Relaxed point defects in MgGa2S4 (R-3m)

Each is one defect in a periodic cell, named by the atoms that it adds and removes. Nearby atoms may have rearranged, and its site needn't be the most stable one. Unless it was free, the lattice is the bulk crystal's, which may come from another functional.

One S vacancy (Ga14Mg7S27, charge +2), relaxed in r2SCAN+rVV10:
48
Lattice="-9.2376 3.2 0 -1.8475 9.6 0 -1.8475 -1.0667 -12.2241" pbc="T T T"
Mg -10.921 2.214 -11.983
Mg -5.533 5.159 -11.987
Mg -7.522 8.627 -12.002
S -3.662 -0.033 -10.86
S -11.076 6.402 -10.889
S -7.361 6.42 -10.908
S -5.527 3.058 -10.795
S -9.131 3.274 -10.758
S -3.707 6.415 -10.847
S -9.346 9.658 -10.805
Ga -3.684 6.31 -8.65
Ga -11.058 6.387 -8.709
Ga -7.361 6.412 -8.708
Ga -5.576 9.617 -8.661
Ga -9.13 3.238 -8.576
Ga -5.516 3.166 -8.614
Ga -9.245 9.603 -8.626
S -3.646 2.114 -7.673
S -5.555 5.318 -7.686
S -9.207 5.376 -7.683
S -11.08 8.501 -7.671
S -7.381 8.52 -7.69
S -7.351 2.11 -7.598
S -3.676 8.513 -7.607
Ga -3.728 8.552 -5.001
S -5.674 9.691 -4.67
S -9.154 3.26 -4.631
S -3.727 6.307 -4.63
S -5.558 3.215 -4.469
S -1.861 3.238 -4.503
S -7.421 6.399 -4.513
S -9.241 9.609 -4.51
Ga -7.403 2.114 -3.517
Ga -3.688 2.168 -3.522
Ga -9.294 5.349 -3.53
Ga -5.601 5.352 -3.51
Ga -1.85 5.383 -3.53
Ga -7.393 8.509 -3.542
S -7.29 8.546 -1.363
S -3.66 2.054 -1.338
S -9.275 5.249 -1.346
S -5.491 5.387 -1.328
S -1.899 5.408 -1.345
S -9.331 11.743 -1.33
Mg -5.545 3.197 -0.032
Mg -1.829 3.212 -0.019
Mg -7.404 6.404 -0.024
Mg -9.222 9.58 -0.02

One S vacancy (Ga14Mg7S27, charge -2), loosely relaxed in r2SCAN+rVV10:
48
Lattice="-9.2376 3.2 0 -1.8475 9.6 0 -1.8475 -1.0667 -12.2241" pbc="T T T"
Mg -11.032 2.131 -12.19
Mg -7.356 2.126 -12.189
Mg -9.213 5.334 -12.198
Mg -5.502 5.331 -12.182
Mg -11.064 8.532 -12.187
Mg -3.635 2.096 -12.143
Mg -7.319 8.522 -12.131
S -9.168 3.235 -10.91
S -5.504 3.172 -10.878
S -11.056 6.422 -10.853
S -7.363 6.382 -10.863
S -3.672 6.383 -10.885
S -9.208 9.586 -10.877
S -3.595 -0.039 -10.833
Ga -5.614 3.057 -8.665
Ga -9.665 3.353 -8.692
Ga -4.073 6.673 -8.664
Ga -4.822 9.176 -8.672
Ga -9.281 9.604 -8.651
Ga -11.217 6.506 -8.63
Ga -7.448 6.468 -8.644
S -3.687 1.988 -7.783
S -7.567 2.154 -7.777
S -7.346 8.593 -7.774
S -11.264 8.694 -7.773
S -5.695 5.193 -7.724
S -9.307 5.518 -7.695
S -9.243 3.208 -4.554
S -3.692 6.417 -4.553
S -5.531 3.196 -4.538
S -1.855 3.212 -4.545
S -7.382 6.414 -4.546
S -9.233 9.601 -4.548
S -5.534 9.609 -4.547
Ga -7.395 2.135 -3.554
Ga -9.241 5.349 -3.558
Ga -3.688 2.135 -3.524
Ga -5.543 5.337 -3.549
Ga -1.851 5.344 -3.543
Ga -7.387 8.539 -3.538
Ga -3.702 8.539 -3.536
S -9.207 5.333 -1.39
S -5.508 5.333 -1.379
S -1.824 5.309 -1.37
S -7.352 8.541 -1.363
S -3.662 8.527 -1.373
S -9.204 11.724 -1.384
S -3.654 2.115 -1.348

One S vacancy (Ga14Mg7S27, charge +1, atomic moments summing to 0.7 μB), relaxed in r2SCAN+rVV10:
48
Lattice="-9.2376 3.2 0 -1.8475 9.6 0 -1.8475 -1.0667 -12.2241" pbc="T T T"
Mg -10.911 2.22 -12.009
Mg -5.55 5.14 -12.013
Mg -7.549 8.638 -12.024
S -3.68 -0.034 -10.915
S -11.078 6.403 -10.865
S -7.357 6.431 -10.905
S -3.722 6.402 -10.896
S -5.529 3.056 -10.784
S -9.115 3.282 -10.789
S -9.358 9.664 -10.791
Ga -3.685 6.333 -8.702
Ga -11.058 6.386 -8.686
Ga -7.365 6.408 -8.705
Ga -5.569 9.616 -8.72
Ga -9.144 3.227 -8.614
Ga -5.519 3.162 -8.605
Ga -9.247 9.603 -8.615
S -3.688 8.522 -7.771
S -3.649 2.098 -7.676
S -5.543 5.323 -7.703
S -9.204 5.361 -7.68
S -11.099 8.509 -7.677
S -7.372 8.526 -7.706
S -7.364 2.115 -7.599
Ga -3.693 8.527 -5.002
S -9.049 3.34 -4.567
S -3.736 6.169 -4.572
S -5.742 9.739 -4.626
S -1.828 3.184 -4.475
S -7.384 6.466 -4.47
S -9.298 9.61 -4.472
S -5.565 3.192 -4.449
Ga -7.404 2.133 -3.508
Ga -3.697 2.146 -3.522
Ga -5.589 5.322 -3.506
Ga -1.882 5.315 -3.52
Ga -9.219 5.366 -3.505
Ga -7.401 8.585 -3.532
S -3.656 2.074 -1.327
S -9.264 5.274 -1.316
S -5.515 5.385 -1.313
S -1.895 5.395 -1.327
S -7.307 8.553 -1.339
S -9.316 11.731 -1.313
Mg -5.54 3.196 -0.043
Mg -1.829 3.223 -0.02
Mg -7.406 6.416 -0.019
Mg -9.227 9.575 -0.02

One S vacancy (Ga14Mg7S27, charge -1, atomic moments summing to 0.6 μB), relaxed in r2SCAN+rVV10:
48
Lattice="-9.2376 3.2 0 -1.8475 9.6 0 -1.8475 -1.0667 -12.2241" pbc="T T T"
Mg -7.372 2.123 -12.206
Mg -3.667 2.119 -12.178
Mg -9.237 5.339 -12.205
Mg -5.533 5.335 -12.196
Mg -11.071 8.542 -12.207
Mg -7.35 8.522 -12.172
S -3.639 -0.021 -10.852
S -9.213 3.216 -10.882
S -5.526 3.184 -10.875
S -11.078 6.429 -10.862
S -7.384 6.384 -10.864
S -3.69 6.412 -10.881
S -9.215 9.591 -10.877
Ga -5.557 3.088 -8.677
Ga -9.515 3.271 -8.674
Ga -7.416 6.422 -8.661
Ga -11.166 6.477 -8.657
Ga -3.912 6.614 -8.679
Ga -5.037 9.266 -8.675
Ga -9.225 9.608 -8.674
S -3.651 1.988 -7.762
S -7.309 8.555 -7.754
S -11.184 8.666 -7.756
S -7.492 2.144 -7.745
S -5.6 5.247 -7.721
S -9.288 5.451 -7.692
S -9.25 3.208 -4.545
S -5.542 3.203 -4.533
S -1.859 3.218 -4.535
S -7.389 6.411 -4.537
S -3.702 6.417 -4.538
S -9.245 9.605 -4.537
S -5.546 9.608 -4.541
Ga -9.249 5.348 -3.554
Ga -7.399 2.137 -3.549
Ga -3.697 2.138 -3.531
Ga -5.551 5.337 -3.539
Ga -1.86 5.347 -3.533
Ga -7.398 8.54 -3.538
Ga -3.71 8.542 -3.536
S -3.674 2.122 -1.352
S -9.227 5.345 -1.381
S -5.533 5.331 -1.361
S -1.842 5.328 -1.355
S -7.373 8.541 -1.36
S -3.685 8.527 -1.368
S -9.227 11.736 -1.373
Mg -9.226 3.214 -0.005

One Mg vacancy (Ga14Mg6S28, charge -2), relaxed in r2SCAN+rVV10:
48
Lattice="-9.2376 3.2 0 -1.8475 9.6 0 -1.8475 -1.0667 -12.2241" pbc="T T T"
Mg -7.48 2.145 -12.222
Mg -3.654 2.051 -12.223
S -3.614 -0.044 -10.877
S -9.31 3.161 -10.871
S -5.535 3.199 -10.908
S -11.089 6.445 -10.879
S -7.414 6.371 -10.881
S -3.691 6.496 -10.877
S -9.195 9.587 -10.881
Ga -9.217 3.189 -8.735
Ga -5.515 3.188 -8.733
Ga -11.062 6.394 -8.704
Ga -7.376 6.391 -8.706
Ga -3.673 6.393 -8.742
Ga -9.218 9.587 -8.706
Ga -5.528 9.59 -8.741
S -7.353 2.116 -7.716
S -3.676 2.133 -7.712
S -9.223 5.328 -7.702
S -5.538 5.312 -7.721
S -11.062 8.519 -7.702
S -7.383 8.516 -7.702
S -3.686 8.524 -7.681
S -9.246 3.21 -4.545
S -5.546 3.221 -4.526
S -1.866 3.212 -4.521
S -7.392 6.424 -4.514
S -3.706 6.405 -4.524
S -9.248 9.604 -4.513
S -5.576 9.618 -4.513
Ga -7.401 2.147 -3.485
Ga -3.713 2.146 -3.521
Ga -9.249 5.342 -3.485
Ga -5.556 5.345 -3.523
Ga -1.864 5.34 -3.527
Ga -7.411 8.545 -3.494
Ga -3.715 8.545 -3.491
S -9.24 5.237 -1.35
S -1.84 5.292 -1.351
S -3.618 8.574 -1.356
S -3.734 2.147 -1.346
S -5.516 5.363 -1.348
S -7.394 8.535 -1.319
S -9.314 11.781 -1.35
Mg -7.447 6.327 -0.007
Mg -3.638 6.474 0
Mg -5.447 9.589 -0.003
Mg -9.275 9.688 -0.005

One Mg vacancy (Ga14Mg6S28, charge -1, atomic moments summing to 0.7 μB), relaxed in r2SCAN+rVV10:
48
Lattice="-9.2376 3.2 0 -1.8475 9.6 0 -1.8475 -1.0667 -12.2241" pbc="T T T"
Mg -3.648 2.038 -12.22
Mg -7.47 2.183 -12.206
Mg -9.284 5.277 -12.223
S -3.639 -0.076 -10.862
S -9.366 3.154 -10.874
S -5.528 3.185 -10.897
S -7.419 6.359 -10.875
S -11.11 6.451 -10.881
S -3.721 6.523 -10.875
S -9.206 9.606 -10.892
Ga -9.216 3.197 -8.73
Ga -5.523 3.183 -8.715
Ga -11.07 6.391 -8.696
Ga -7.384 6.388 -8.693
Ga -3.687 6.389 -8.722
Ga -9.225 9.593 -8.706
Ga -5.529 9.579 -8.701
S -7.366 2.118 -7.715
S -3.683 2.123 -7.709
S -9.235 5.33 -7.701
S -5.545 5.309 -7.714
S -11.07 8.523 -7.714
S -7.397 8.516 -7.701
S -3.685 8.519 -7.684
S -9.244 3.216 -4.544
S -5.534 3.218 -4.527
S -1.858 3.212 -4.516
S -7.382 6.424 -4.509
S -3.693 6.408 -4.527
S -9.249 9.611 -4.52
S -5.562 9.618 -4.511
Ga -3.704 2.144 -3.522
Ga -7.401 2.155 -3.528
Ga -9.243 5.345 -3.505
Ga -5.541 5.345 -3.534
Ga -1.86 5.343 -3.532
Ga -3.713 8.539 -3.496
Ga -7.407 8.552 -3.514
S -9.207 5.211 -1.352
S -5.51 5.376 -1.352
S -3.563 8.581 -1.351
S -9.291 11.811 -1.367
S -3.724 2.128 -1.336
S -1.819 5.284 -1.347
S -7.401 8.549 -1.332
Mg -3.645 6.458 -0.005
Mg -5.46 9.552 -0.022
Mg -9.281 9.697 -0.009

One Ga vacancy (Ga13Mg7S28, charge -3), relaxed in r2SCAN+rVV10:
48
Lattice="-9.2376 3.2 0 -1.8475 9.6 0 -1.8475 -1.0667 -12.2241" pbc="T T T"
S -9.267 3.173 -10.855
S -5.541 3.248 -10.872
S -11.077 6.403 -10.856
S -9.187 9.578 -10.881
S -3.694 0.022 -10.806
S -7.398 6.389 -10.835
S -3.673 6.394 -10.807
Ga -9.226 3.174 -8.684
Ga -5.527 3.192 -8.703
Ga -11.066 6.389 -8.683
Ga -7.38 6.388 -8.675
Ga -9.213 9.583 -8.714
Ga -3.681 6.392 -8.641
Ga -5.523 9.594 -8.639
S -7.367 2.107 -7.699
S -3.684 2.147 -7.672
S -9.234 5.307 -7.683
S -5.546 5.31 -7.671
S -11.048 8.514 -7.683
S -7.39 8.517 -7.67
S -3.678 8.523 -7.643
S -9.163 3.27 -4.566
S -3.71 6.284 -4.578
S -5.667 9.675 -4.586
S -5.567 3.204 -4.442
S -1.827 3.165 -4.441
S -7.379 6.463 -4.445
S -9.309 9.613 -4.441
Ga -3.72 2.05 -3.561
Ga -7.493 2.195 -3.552
Ga -5.477 5.377 -3.56
Ga -7.346 8.63 -3.551
Ga -9.21 5.251 -3.544
Ga -1.969 5.349 -3.549
S -3.686 8.538 -1.426
S -3.703 2.14 -1.341
S -9.219 5.344 -1.327
S -5.542 5.325 -1.34
S -1.85 5.31 -1.332
S -7.408 8.549 -1.335
S -9.233 11.743 -1.333
Mg -3.687 6.536 -0.127
Mg -5.423 9.535 -0.13
Mg -1.963 9.538 -0.109
Mg -5.541 3.203 -0.028
Mg -1.855 3.189 -0.029
Mg -7.374 6.397 -0.034
Mg -9.243 9.616 -0.034

One Ga vacancy (Ga13Mg7S28, charge -2, atomic moments summing to 0.7 μB), loosely relaxed in r2SCAN+rVV10:
48
Lattice="-9.2376 3.2 0 -1.8475 9.6 0 -1.8475 -1.0667 -12.2241" pbc="T T T"
S -9.258 3.171 -10.855
S -5.558 3.229 -10.867
S -11.09 6.401 -10.868
S -9.217 9.582 -10.863
S -3.71 0.028 -10.821
S -7.433 6.375 -10.82
S -3.7 6.398 -10.836
Ga -9.228 3.174 -8.677
Ga -5.531 3.179 -8.691
Ga -11.074 6.388 -8.689
Ga -3.693 6.392 -8.657
Ga -9.228 9.586 -8.689
Ga -7.384 6.383 -8.646
Ga -5.529 9.583 -8.641
S -7.374 2.11 -7.687
S -3.684 2.131 -7.681
S -9.244 5.309 -7.685
S -5.543 5.304 -7.676
S -11.073 8.515 -7.692
S -7.395 8.517 -7.669
S -3.685 8.517 -7.658
S -9.161 3.272 -4.568
S -3.697 6.328 -4.567
S -5.617 9.65 -4.57
S -5.543 3.205 -4.457
S -1.823 3.178 -4.455
S -7.363 6.457 -4.455
S -9.281 9.619 -4.454
Ga -3.705 2.048 -3.588
Ga -7.474 2.204 -3.578
Ga -9.2 5.263 -3.565
Ga -5.46 5.377 -3.576
Ga -1.951 5.36 -3.582
Ga -7.33 8.625 -3.567
S -3.645 8.545 -1.474
S -3.662 2.066 -1.35
S -5.525 5.31 -1.347
S -9.241 5.368 -1.342
S -1.873 5.388 -1.349
S -7.361 8.537 -1.339
S -9.249 11.742 -1.347
Mg -1.93 9.591 -0.057
Mg -5.539 3.184 -0.02
Mg -1.871 3.226 -0.029
Mg -7.388 6.374 -0.036
Mg -3.743 6.505 -0.044
Mg -5.467 9.523 -0.009
Mg -9.23 9.612 -0.027

One interstitial S atom (Ga14Mg7S29, charge -2), loosely relaxed in r2SCAN+rVV10:
50
Lattice="-9.2376 3.2 0 -1.8475 9.6 0 -1.8475 -1.0667 -12.2241" pbc="T T T"
Mg -3.675 2.032 -12.176
Mg -9.218 5.399 -12.193
Mg -11.195 8.517 -12.187
Mg -5.564 5.32 -12.094
Mg -7.408 8.503 -12.1
Mg -3.725 8.513 -12.091
S -5.534 3.058 -10.969
S -9.173 3.281 -10.976
S -9.378 9.619 -10.982
S -3.704 -0.066 -10.766
S -11.106 6.388 -10.839
S -7.38 6.408 -10.751
S -3.755 6.391 -10.75
Ga -5.452 2.788 -8.788
Ga -8.996 3.496 -8.797
Ga -9.634 9.711 -8.802
Ga -11.107 6.384 -8.632
Ga -4.005 6.314 -8.503
Ga -7.299 6.663 -8.497
Ga -5.407 9.369 -8.509
S -7.829 8.891 -7.877
S -7.437 2.14 -7.807
S -5.611 4.734 -7.826
S -3.232 8.781 -7.845
S -3.598 1.947 -7.68
S -9.156 5.508 -7.689
S -11.294 8.509 -7.7
S -5.552 7.424 -7.179
S -9.281 3.207 -4.523
S -5.573 3.182 -4.515
S -1.872 3.194 -4.501
S -7.434 6.38 -4.518
S -3.688 6.395 -4.519
S -9.274 9.589 -4.51
S -5.566 9.577 -4.521
Ga -5.558 5.333 -3.556
Ga -7.443 2.131 -3.539
Ga -3.729 2.1 -3.535
Ga -9.273 5.318 -3.498
Ga -1.874 5.325 -3.495
Ga -7.42 8.512 -3.53
Ga -3.723 8.52 -3.502
S -3.699 2.074 -1.368
S -5.544 5.356 -1.382
S -7.429 8.556 -1.351
S -9.315 11.721 -1.369
S -9.226 5.307 -1.327
S -1.898 5.278 -1.323
S -3.717 8.51 -1.323
Mg -5.567 3.186 -0.085

One interstitial S atom (Ga14Mg7S29, charge -1, atomic moments summing to 0.7 μB), relaxed in r2SCAN+rVV10:
50
Lattice="-9.2376 3.2 0 -1.8475 9.6 0 -1.8475 -1.0667 -12.2241" pbc="T T T"
Mg -3.709 2.043 -12.16
Mg -5.544 5.246 -12.185
Mg -7.383 8.477 -12.158
Mg -3.752 8.469 -12.179
S -9.271 3.175 -10.964
S -5.547 3.083 -10.885
S -7.386 6.309 -10.861
S -3.703 6.347 -10.856
S -11.065 6.386 -10.919
S -3.727 -0.088 -10.76
S -9.254 9.551 -10.848
Ga -9.319 3.353 -8.798
Ga -5.373 2.983 -8.695
Ga -7.23 6.128 -8.688
Ga -3.657 6.394 -8.66
Ga -10.965 6.535 -8.742
Ga -9.324 9.883 -8.685
Ga -5.584 9.476 -8.538
S -3.418 2.185 -7.758
S -7.509 2.442 -7.812
S -5.342 5.059 -7.77
S -9.216 5.388 -7.745
S -3.566 8.544 -7.733
S -11.003 8.611 -7.71
S -6.531 7.641 -7.252
S -7.559 9.903 -7.331
S -9.284 3.138 -4.51
S -5.572 3.114 -4.53
S -1.884 3.137 -4.515
S -7.455 6.293 -4.457
S -3.729 6.341 -4.519
S -9.3 9.522 -4.491
S -5.567 9.528 -4.516
Ga -3.727 2.055 -3.53
Ga -5.573 5.244 -3.538
Ga -9.31 5.252 -3.489
Ga -1.903 5.256 -3.505
Ga -7.429 8.46 -3.538
Ga -3.735 8.465 -3.515
Ga -9.28 11.665 -3.538
S -3.704 2.051 -1.351
S -5.546 5.261 -1.363
S -7.392 8.498 -1.357
S -9.277 11.688 -1.361
S -9.283 5.263 -1.319
S -1.864 5.252 -1.333
S -3.724 8.452 -1.335
Mg -5.554 3.121 -0.005
Mg -7.395 6.358 -0.035
Mg -9.256 9.567 -0.003

One interstitial Mg atom (Ga14Mg8S28, charge +2), relaxed in r2SCAN+rVV10:
50
Lattice="-9.2376 3.2 0 -1.8475 9.6 0 -1.8475 -1.0667 -12.2241" pbc="T T T"
Mg -7.324 2.11 -12.185
Mg -3.715 2.205 -12.185
Mg -5.602 5.28 -12.178
Mg -9.182 5.386 -12.185
Mg -11.066 8.461 -12.18
Mg -7.459 8.555 -12.178
S -3.824 0.084 -10.771
S -5.542 3.191 -10.789
S -9.07 3.286 -10.755
S -11.056 6.343 -10.813
S -7.357 6.444 -10.808
S -9.285 9.607 -10.808
S -3.699 6.193 -10.75
Mg -3.673 8.507 -10.519
Ga -5.528 3.18 -8.607
Ga -11.049 6.369 -8.632
Ga -7.372 6.407 -8.625
Ga -9.243 9.579 -8.626
Ga -5.672 9.675 -8.556
Ga -9.072 3.264 -8.542
Ga -3.685 6.208 -8.537
S -3.683 8.513 -7.84
S -7.344 2.089 -7.58
S -3.672 2.16 -7.597
S -5.578 5.293 -7.591
S -9.207 5.35 -7.585
S -11.045 8.477 -7.592
S -7.417 8.517 -7.597
S -7.36 6.442 -4.554
S -5.595 9.638 -4.564
S -5.52 3.217 -4.532
S -1.897 3.257 -4.541
S -3.728 6.38 -4.549
S -9.264 9.579 -4.548
S -9.256 3.219 -4.302
Ga -7.274 2.062 -3.579
Ga -9.252 5.518 -3.608
Ga -3.861 8.471 -3.599
Ga -3.696 2.145 -3.511
Ga -5.57 5.33 -3.511
Ga -1.882 5.366 -3.505
Ga -7.413 8.553 -3.534
Mg -9.265 3.227 -1.577
S -9.237 5.544 -1.395
S -3.87 8.444 -1.385
S -7.393 8.542 -1.351
S -9.111 11.649 -1.365
S -3.65 2.125 -1.329
S -5.58 5.288 -1.329
S -1.879 5.391 -1.323

One interstitial Ga atom (Ga15Mg7S28, charge +3), relaxed in r2SCAN+rVV10:
50
Lattice="-9.2376 3.2 0 -1.8475 9.6 0 -1.8475 -1.0667 -12.2241" pbc="T T T"
Mg -11.037 8.48 -12.219
Mg -7.467 8.515 -12.218
S -3.742 0.023 -10.754
S -5.543 3.206 -10.781
S -11.088 6.375 -10.815
S -7.378 6.4 -10.81
S -9.244 9.616 -10.809
S -9.155 3.229 -10.742
S -3.694 6.311 -10.738
Ga -3.675 8.518 -10.458
Ga -5.525 3.184 -8.595
Ga -11.057 6.357 -8.636
Ga -7.364 6.409 -8.628
Ga -9.252 9.583 -8.628
Ga -9.034 3.285 -8.491
Ga -3.681 6.169 -8.486
Ga -5.707 9.69 -8.504
S -3.678 8.514 -7.929
S -7.332 2.087 -7.561
S -3.678 2.161 -7.575
S -5.582 5.291 -7.572
S -9.206 5.365 -7.58
S -11.035 8.461 -7.582
S -7.432 8.512 -7.588
S -7.358 6.431 -4.552
S -5.587 9.644 -4.564
S -5.515 3.207 -4.531
S -1.887 3.264 -4.535
S -3.736 6.385 -4.54
S -9.269 9.58 -4.545
S -9.257 3.218 -4.305
Ga -7.278 2.065 -3.587
Ga -9.249 5.51 -3.61
Ga -3.856 8.477 -3.598
Ga -7.411 8.55 -3.561
Ga -3.685 2.151 -3.513
Ga -5.571 5.318 -3.515
Ga -1.886 5.373 -3.505
Mg -9.261 3.224 -1.558
S -9.248 5.541 -1.389
S -3.864 8.442 -1.379
S -7.396 8.538 -1.375
S -9.103 11.654 -1.366
S -3.635 2.106 -1.323
S -5.6 5.285 -1.325
S -1.874 5.41 -1.316
Mg -5.458 3.169 -0.008
Mg -1.873 3.29 -0.002
Mg -3.773 6.345 -0.001
Mg -7.37 6.468 -0.001

One interstitial Ga atom (Ga15Mg7S28, charge +1), relaxed in r2SCAN+rVV10:
50
Lattice="-9.2376 3.2 0 -1.8475 9.6 0 -1.8475 -1.0667 -12.2241" pbc="T T T"
S -3.707 -0.011 -10.914
S -9.247 3.191 -10.89
S -5.564 3.167 -10.891
S -11.11 6.391 -10.866
S -7.413 6.389 -10.919
S -3.717 6.388 -10.915
S -9.269 9.592 -10.895
Ga -7.445 6.374 -8.762
Ga -3.679 6.355 -8.757
Ga -5.551 9.618 -8.755
Ga -5.554 3.114 -8.723
Ga -9.201 3.228 -8.722
Ga -11.103 6.382 -8.693
Ga -9.313 9.604 -8.729
S -5.571 5.305 -7.783
S -7.426 8.525 -7.78
S -3.694 8.518 -7.778
S -7.408 2.102 -7.706
S -3.706 2.095 -7.697
S -9.246 5.33 -7.697
S -11.116 8.515 -7.699
Ga -5.579 7.448 -6.116
S -9.279 3.173 -4.554
S -5.578 3.205 -4.555
S -1.876 3.205 -4.553
S -9.249 9.597 -4.55
S -7.435 6.386 -4.465
S -3.712 6.382 -4.466
S -5.568 9.599 -4.471
Ga -7.42 2.127 -3.552
Ga -3.727 2.191 -3.532
Ga -9.329 5.274 -3.531
Ga -5.58 5.278 -3.489
Ga -1.818 5.302 -3.528
Ga -3.69 8.534 -3.485
Ga -7.455 8.552 -3.487
S -3.72 2.139 -1.363
S -9.276 5.315 -1.363
S -1.864 5.315 -1.36
S -9.261 11.715 -1.38
S -5.578 5.319 -1.333
S -7.417 8.519 -1.331
S -3.721 8.518 -1.33
Mg -5.573 3.18 -0.018
Mg -1.863 3.193 -0.008
Mg -7.433 6.385 -0.001
Mg -3.716 6.371 -0.012
Mg -9.263 9.587 -0.011
Mg -5.568 9.604 -0.014
Mg -1.854 9.588 -0.023

One interstitial Ga atom (Ga15Mg7S28, charge +2, atomic moments summing to 0.6 μB), relaxed in r2SCAN+rVV10:
50
Lattice="-9.2376 3.2 0 -1.8475 9.6 0 -1.8475 -1.0667 -12.2241" pbc="T T T"
Mg -7.322 2.104 -12.213
Mg -3.709 2.199 -12.211
Mg -5.596 5.288 -12.208
Mg -9.21 5.382 -12.205
Mg -11.047 8.483 -12.205
Mg -7.446 8.515 -12.2
S -3.71 0.013 -10.761
S -5.54 3.19 -10.8
S -11.08 6.372 -10.825
S -7.368 6.404 -10.817
S -9.245 9.605 -10.819
S -9.147 3.229 -10.741
S -3.696 6.294 -10.739
Ga -3.649 8.492 -10.395
Ga -5.581 3.158 -8.608
Ga -11.05 6.388 -8.636
Ga -7.369 6.451 -8.624
Ga -9.29 9.573 -8.629
Ga -5.684 9.723 -8.489
Ga -9.067 3.349 -8.443
Ga -3.77 6.157 -8.425
S -3.68 8.529 -7.933
S -7.347 2.05 -7.578
S -3.689 2.215 -7.602
S -5.701 5.206 -7.554
S -9.195 5.472 -7.568
S -11.034 8.449 -7.583
S -7.43 8.554 -7.611
S -7.35 6.43 -4.559
S -3.722 6.384 -4.558
S -9.259 9.564 -4.56
S -5.588 9.647 -4.57
S -5.499 3.216 -4.543
S -1.889 3.255 -4.548
S -9.248 3.218 -4.319
Ga -7.264 2.059 -3.615
Ga -9.244 5.501 -3.622
Ga -7.402 8.542 -3.555
Ga -3.842 8.481 -3.618
Ga -3.681 2.15 -3.511
Ga -5.559 5.323 -3.522
Ga -1.877 5.364 -3.519
Mg -9.239 3.212 -1.502
S -9.238 5.533 -1.404
S -3.857 8.443 -1.402
S -7.389 8.532 -1.369
S -9.083 11.638 -1.397
S -3.64 2.106 -1.322
S -5.581 5.289 -1.331
S -1.868 5.39 -1.329

S in place of one Mg atom (Ga14Mg6S29, charge -2), loosely relaxed in r2SCAN+rVV10:
49
Lattice="-9.2376 3.2 0 -1.8475 9.6 0 -1.8475 -1.0667 -12.2241" pbc="T T T"
Mg -7.589 2.006 -12.15
Mg -3.762 2.048 -12.152
Mg -11.236 8.566 -12.19
Mg -9.207 5.254 -12.074
Mg -5.577 5.257 -12.142
S -11.128 6.377 -10.851
S -3.78 6.477 -10.888
S -3.669 -0.06 -10.84
S -9.373 3.124 -10.823
S -5.619 3.124 -10.811
S -7.401 6.381 -10.792
S -9.251 9.493 -10.84
Ga -9.226 3.175 -8.682
Ga -11.079 6.385 -8.671
Ga -3.702 6.392 -8.741
Ga -9.216 9.58 -8.67
Ga -5.54 9.598 -8.695
Ga -5.519 3.182 -8.641
Ga -7.377 6.396 -8.62
S -7.37 2.1 -7.664
S -9.238 5.323 -7.663
S -5.535 5.313 -7.658
S -11.088 8.521 -7.706
S -3.698 8.507 -7.652
S -3.674 2.127 -7.648
S -7.389 8.525 -7.64
S -8.944 3.284 -4.655
S -5.34 3.307 -4.468
S -1.702 3.259 -4.496
S -7.111 6.524 -4.483
S -3.477 6.462 -4.516
S -9.038 9.615 -4.466
S -5.401 9.724 -4.489
Ga -9.001 5.419 -3.698
Ga -7.159 2.168 -3.498
Ga -3.543 2.199 -3.45
Ga -1.693 5.414 -3.495
Ga -5.287 5.466 -3.403
Ga -7.146 8.601 -3.381
Ga -3.421 8.812 -3.441
S -4.484 7.913 -1.674
S -1.092 0.399 -1.523
S -9.174 5.453 -1.485
S -9.334 11.663 -1.382
S -3.815 2.166 -1.277
S -5.642 5.133 -1.26
S -1.928 5.251 -1.321
S -7.57 8.492 -1.235
Mg -5.476 9.565 -0.029

S in place of one Mg atom (Ga14Mg6S29, charge +1, atomic moments summing to 0.7 μB), relaxed in r2SCAN+rVV10:
49
Lattice="-9.2376 3.2 0 -1.8475 9.6 0 -1.8475 -1.0667 -12.2241" pbc="T T T"
Mg -3.735 2.133 -12.167
Mg -9.255 5.342 -12.216
Mg -7.404 8.535 -12.176
S -9.331 3.14 -10.937
S -5.58 3.236 -10.857
S -11.121 6.441 -10.875
S -7.4 6.376 -10.874
S -3.674 6.517 -10.947
S -9.255 9.621 -10.886
S -3.8 0.063 -10.75
Ga -9.32 3.21 -8.7
Ga -5.573 3.24 -8.673
Ga -11.134 6.434 -8.689
Ga -7.43 6.432 -8.69
Ga -3.742 6.485 -8.709
Ga -9.281 9.624 -8.701
Ga -5.644 9.662 -8.578
S -7.45 2.166 -7.737
S -9.287 5.338 -7.738
S -5.569 5.388 -7.728
S -7.482 8.536 -7.657
S -11.154 8.582 -7.739
S -3.75 8.57 -7.676
S -3.738 2.204 -7.646
S -9.181 3.163 -4.558
S -5.448 3.199 -4.575
S -9.192 9.527 -4.585
S -1.778 3.153 -4.493
S -7.361 6.345 -4.503
S -3.643 6.394 -4.494
S -5.48 9.567 -4.496
Ga -7.287 2.071 -3.658
Ga -7.356 8.493 -3.557
Ga -3.65 2.109 -3.531
Ga -9.189 5.249 -3.526
Ga -5.5 5.301 -3.54
Ga -1.796 5.3 -3.541
Ga -3.61 8.524 -3.534
S -9.129 11.669 -1.485
S -1.809 5.293 -1.355
S -5.53 5.358 -1.357
S -7.35 8.496 -1.374
S -3.675 2.112 -1.346
S -9.256 5.216 -1.288
S -3.599 8.592 -1.297
Mg -5.526 3.198 -0.056
Mg -9.195 9.6 -0.065
S -9.237 3.2 -0.007
Mg -3.676 6.391 -0.015
